Relaxed structures from a DFT study of O on N's site in a stack of monoclinic HfO2(001) between TiN(111) electrodes

They can include metastable forms and reference structures, such as a clean host or a free molecule. Learned potentials proposed many of the starting structures, and made any amorphous part.

A periodic cell (Hf72N59O145Ti80, net moment 0.4 μB), relaxed in r2SCAN:
356
Lattice="15.3412 0 0 0 10.3626 0 -0.6477 1.15 25.4566" pbc="T T T"
Ti 4.846 7.94 0.013
Ti 6.427 0.149 0.07
Ti 9.399 0.064 0.127
Ti 0.269 0.193 0.077
Ti 1.729 2.7 0.109
Ti 4.865 2.676 0.052
Ti 7.933 2.749 0.084
Ti 9.399 5.308 0.101
Ti 0.225 5.383 0.106
Ti 1.72 7.914 0.122
Ti 7.884 7.925 0.057
N 1.84 0.972 1.138
N 4.839 0.981 1.149
N 11.015 0.99 1.124
N 14.059 1.02 1.132
N 0.242 3.585 1.147
N 3.325 3.574 1.129
N 6.382 3.607 1.13
N 12.536 3.617 1.117
N 1.82 6.157 1.108
N 4.836 6.173 1.115
N 11.007 6.173 1.093
N 14.022 6.211 1.131
N 0.217 8.778 1.143
N 3.317 8.755 1.15
N 12.511 8.8 1.097
N 7.921 1.004 1.217
N 9.477 3.571 1.16
N 7.916 6.18 1.166
N 6.393 8.75 1.165
N 9.459 8.722 1.172
Ti 3.323 1.815 2.325
Ti 12.541 1.842 2.276
Ti 4.853 4.438 2.285
Ti 14.044 4.448 2.304
Ti 1.796 4.46 2.339
Ti 11.016 4.45 2.307
Ti 3.317 7.011 2.307
Ti 6.399 7.015 2.347
Ti 12.524 7.024 2.263
Ti 9.451 7.052 2.333
Ti 1.804 9.625 2.344
Ti 4.855 9.622 2.332
Ti 11.004 9.63 2.336
Ti 14.036 9.615 2.307
Ti 0.253 1.847 2.38
Ti 6.406 1.871 2.364
Ti 9.44 1.879 2.361
Ti 7.902 4.454 2.36
Ti 0.237 7.052 2.395
Ti 7.924 9.616 2.378
N 12.504 5.317 3.546
N 1.79 2.691 3.583
N 4.849 2.711 3.571
N 7.926 2.725 3.601
N 10.996 2.721 3.568
N 14.047 2.712 3.556
N 0.244 5.306 3.583
N 3.327 5.297 3.565
N 6.385 5.307 3.576
N 9.455 5.304 3.585
N 1.777 7.881 3.6
N 4.849 7.89 3.571
N 7.923 7.892 3.601
N 10.989 7.901 3.568
N 14.032 7.9 3.556
N 0.248 10.479 3.588
N 3.314 10.474 3.584
N 6.385 10.49 3.586
N 9.468 10.49 3.596
N 12.517 10.501 3.554
Ti 14.002 6.147 4.724
Ti 4.84 0.962 4.816
Ti 7.916 1.004 4.818
Ti 10.985 1.014 4.837
Ti 14.051 0.979 4.798
Ti 0.262 3.586 4.782
Ti 3.301 3.551 4.799
Ti 6.388 3.573 4.817
Ti 12.52 3.566 4.795
Ti 1.836 6.127 4.785
Ti 4.843 6.147 4.784
Ti 7.92 6.192 4.821
Ti 10.969 6.201 4.827
Ti 3.273 8.726 4.825
Ti 12.521 8.749 4.794
Ti 0.259 8.797 4.784
Ti 6.385 8.761 4.827
Ti 1.773 0.967 4.852
Ti 9.441 3.584 4.855
Ti 9.442 8.764 4.861
N 0.254 1.795 6.015
N 3.324 1.83 6.017
N 6.39 1.835 6.008
N 9.468 1.858 6.012
N 12.477 1.874 6.021
N 1.794 4.368 6.017
N 7.899 4.436 6.036
N 14.06 4.403 5.988
N 4.849 4.468 5.974
N 10.981 4.456 5.995
N 3.335 7.03 6.018
N 6.384 7.006 6.004
N 9.469 7.039 6.013
N 12.463 7.056 6.02
N 7.907 9.619 6.042
N 10.985 9.638 6.007
N 14.059 9.581 6.019
N 4.841 9.651 5.982
N 1.805 9.582 6.062
Ti 12.555 5.293 7.033
Ti 14.04 7.805 7.049
Ti 14.047 2.635 7.066
Ti 4.892 2.75 7.052
Ti 0.246 5.123 7.075
Ti 3.335 5.277 7.072
Ti 6.4 5.264 7.121
Ti 9.428 5.342 7.117
Ti 4.914 7.945 7.051
Ti 6.409 10.454 7.122
Ti 9.439 10.529 7.122
Ti 12.576 10.497 7.062
Ti 1.779 2.623 7.177
Ti 7.92 2.664 7.197
Ti 1.761 7.843 7.23
Ti 7.922 7.844 7.192
Ti 0.242 10.379 7.169
Ti 3.385 10.474 7.165
Ti 10.986 2.816 7.268
Ti 10.982 7.999 7.268
O 0.23 6.813 7.978
O 3.331 3.495 8.421
O 3.354 8.684 8.354
O 7.926 0.875 8.539
O 13.817 0.959 8.467
O 6.233 3.497 8.477
O 7.905 6.052 8.541
O 6.258 8.704 8.469
O 0.508 3.603 8.599
O 13.342 5.997 8.746
O 0.668 9.031 8.702
O 2.654 6.119 8.806
O 11.209 2.849 9.276
O 11.184 8.053 9.284
Hf 4.291 1.835 9.65
Hf 4.245 7.023 9.646
Hf 9.533 1.872 9.684
Hf 9.505 7.052 9.681
Hf 14.902 2.047 9.79
Hf 12.254 4.495 9.844
Hf 14.728 7.072 9.813
Hf 2.062 4.462 9.928
Hf 7.271 4.508 9.942
Hf 12.278 9.634 9.863
Hf 7.305 9.699 9.934
Hf 2.161 9.757 9.859
O 5.63 0.512 10.306
O 5.55 5.659 10.298
O 10.633 5.548 10.388
O 10.654 10.711 10.381
O 0.638 0.595 10.542
O 13.794 3.429 10.832
O 8.74 3.341 10.941
O 3.596 8.514 10.942
O 13.831 8.596 10.887
O 3.529 3.337 10.997
O 8.752 8.521 10.951
O 3.233 0.772 11.215
O 8.303 0.771 11.237
O 13.491 0.848 11.189
O 3.15 5.895 11.245
O 8.275 5.952 11.233
O 13.51 6.034 11.29
O 1.039 3.421 11.469
O 1.118 8.631 11.543
O 6.3 3.55 11.595
O 6.311 8.72 11.57
O 11.505 8.853 11.849
O 11.497 3.683 11.856
Hf 4.757 9.988 12.137
Hf 14.949 10.01 12.144
Hf 4.725 4.804 12.157
Hf 9.861 4.826 12.211
Hf 14.92 4.814 12.171
Hf 9.864 10.002 12.209
Hf 2.428 7.431 12.55
Hf 2.45 2.232 12.577
Hf 7.585 2.246 12.569
Hf 12.694 2.249 12.56
Hf 7.582 7.428 12.573
Hf 12.701 7.451 12.613
O 11.046 1.105 12.943
O 5.964 6.207 12.943
O 0.889 0.971 13.036
O 5.979 1.012 12.956
O 0.86 6.153 12.958
O 11.046 6.289 12.957
O 4.034 3.334 13.538
O 14.269 3.304 13.513
O 4.029 8.531 13.514
O 14.289 8.508 13.546
O 9.148 3.331 13.565
O 9.153 8.511 13.574
O 3.589 0.708 13.801
O 8.698 0.691 13.821
O 13.825 0.664 13.822
O 3.6 5.875 13.819
O 8.694 5.876 13.826
O 13.821 5.847 13.865
O 6.757 3.024 14.344
O 1.631 3.054 14.316
O 1.652 8.188 14.347
O 6.754 8.212 14.341
O 11.965 2.902 14.494
O 11.965 8.089 14.511
Hf 0.02 1.778 14.785
Hf 5.142 1.792 14.776
Hf 10.264 1.788 14.8
Hf 0.016 6.965 14.796
Hf 5.138 6.977 14.773
Hf 10.259 6.967 14.809
Hf 2.909 4.4 15.196
Hf 8.024 4.39 15.204
Hf 13.144 4.377 15.23
Hf 2.904 9.578 15.19
Hf 8.029 9.572 15.207
Hf 13.16 9.568 15.232
O 11.441 5.48 15.536
O 11.447 10.659 15.523
O 1.267 5.582 15.578
O 6.377 5.583 15.574
O 1.269 10.759 15.591
O 6.383 10.759 15.575
O 4.468 3.274 16.149
O 4.465 8.456 16.142
O 9.59 3.277 16.176
O 14.713 3.272 16.167
O 14.723 8.448 16.187
O 9.595 8.455 16.19
O 9.122 0.742 16.414
O 14.247 0.746 16.442
O 4.018 5.92 16.441
O 9.117 5.926 16.434
O 4.018 11.102 16.418
O 14.245 5.934 16.461
O 2.121 3.648 17.016
O 7.209 3.612 16.995
O 2.131 8.834 17.034
O 7.219 8.791 17.011
O 12.41 3.726 17.14
O 12.417 8.909 17.139
Hf 0.467 4.825 17.419
Hf 5.573 4.805 17.404
Hf 10.688 4.814 17.415
Hf 0.468 9.999 17.427
Hf 5.568 9.98 17.396
Hf 10.684 9.982 17.401
Hf 3.336 2.221 17.816
Hf 8.458 2.218 17.814
Hf 13.597 2.224 17.846
Hf 3.334 7.398 17.831
Hf 8.465 7.401 17.84
Hf 13.59 7.408 17.867
O 11.868 1.132 18.103
O 11.86 6.333 18.119
O 6.83 0.99 18.221
O 1.677 1.07 18.176
O 1.684 6.239 18.196
O 6.83 6.181 18.231
O -0.188 3.344 18.789
O 4.899 3.327 18.769
O 10.014 3.314 18.778
O -0.186 8.523 18.825
O 4.901 8.505 18.771
O 10.019 8.509 18.807
O 9.554 5.846 19.04
O 4.451 11.045 19.03
O 9.535 11.016 19.003
O 4.458 5.866 19.071
O 14.684 5.865 19.073
O 14.68 11.033 19.068
O 7.629 2.982 19.602
O 2.554 2.944 19.653
O 2.552 8.111 19.677
O 7.644 8.149 19.652
O 12.881 2.819 19.769
O 12.861 8.024 19.797
Hf 11.154 1.721 19.992
Hf 6.022 1.76 20.019
Hf 6.038 6.931 20.045
Hf 11.139 6.926 20.032
Hf 0.892 1.786 20.063
Hf 0.884 6.969 20.084
Hf 3.735 4.383 20.434
Hf 8.91 4.351 20.435
Hf 3.739 9.569 20.416
Hf 8.882 9.585 20.442
Hf 14.027 4.378 20.455
Hf 14.034 9.56 20.49
O 12.315 5.451 20.675
O 12.321 10.609 20.709
O 2.105 5.553 20.818
O 2.111 10.728 20.782
O 7.292 5.582 20.952
O 7.251 10.762 20.965
O 10.55 3.286 21.32
O 0.211 3.227 21.428
O 5.297 3.222 21.375
O 5.317 8.414 21.373
O 10.456 8.453 21.407
O 0.199 8.396 21.496
O 9.951 11.06 21.546
O 4.876 11.053 21.636
O 4.918 5.831 21.717
O -0.264 5.857 21.72
O 9.952 5.872 21.655
O -0.261 11.041 21.699
O 8.102 3.456 22.16
O 2.941 3.66 22.245
O 7.997 8.703 22.287
O 2.995 8.878 22.273
O 13.271 3.838 22.384
O 13.278 9.061 22.509
Hf 6.436 4.581 22.613
Hf 1.275 4.743 22.722
Hf 11.524 4.767 22.681
Hf 6.32 9.848 22.65
Hf 1.317 9.939 22.744
Hf 11.451 9.919 22.697
Hf 14.035 2.029 22.86
Hf 4.03 2.133 22.942
Hf 9.677 2.287 22.938
Hf 4.102 7.318 22.928
Hf 14.079 7.253 22.92
Hf 9.395 7.444 22.933
O 12.097 1.469 23.101
O 12.169 6.611 23.166
O 2.254 1.254 23.332
O 2.472 6.271 23.322
O 5.665 3.103 24.065
O 5.716 8.289 24.085
O -0.13 3.043 24.198
O 7.345 5.612 24.151
O 4.514 10.777 24.231
O 7.244 10.769 24.233
O 10.113 10.912 24.228
O 8.708 2.94 24.534
Ti 11.923 1.29 25.243
Ti 2.643 6.39 25.329
Ti 11.906 6.473 25.263
Ti 2.669 1.183 25.353
Ti 10.373 3.875 25.41
Ti 13.438 3.9 25.444
Ti 5.771 6.498 25.448
Ti 10.325 9.084 25.402
Ti 13.42 9.109 25.407
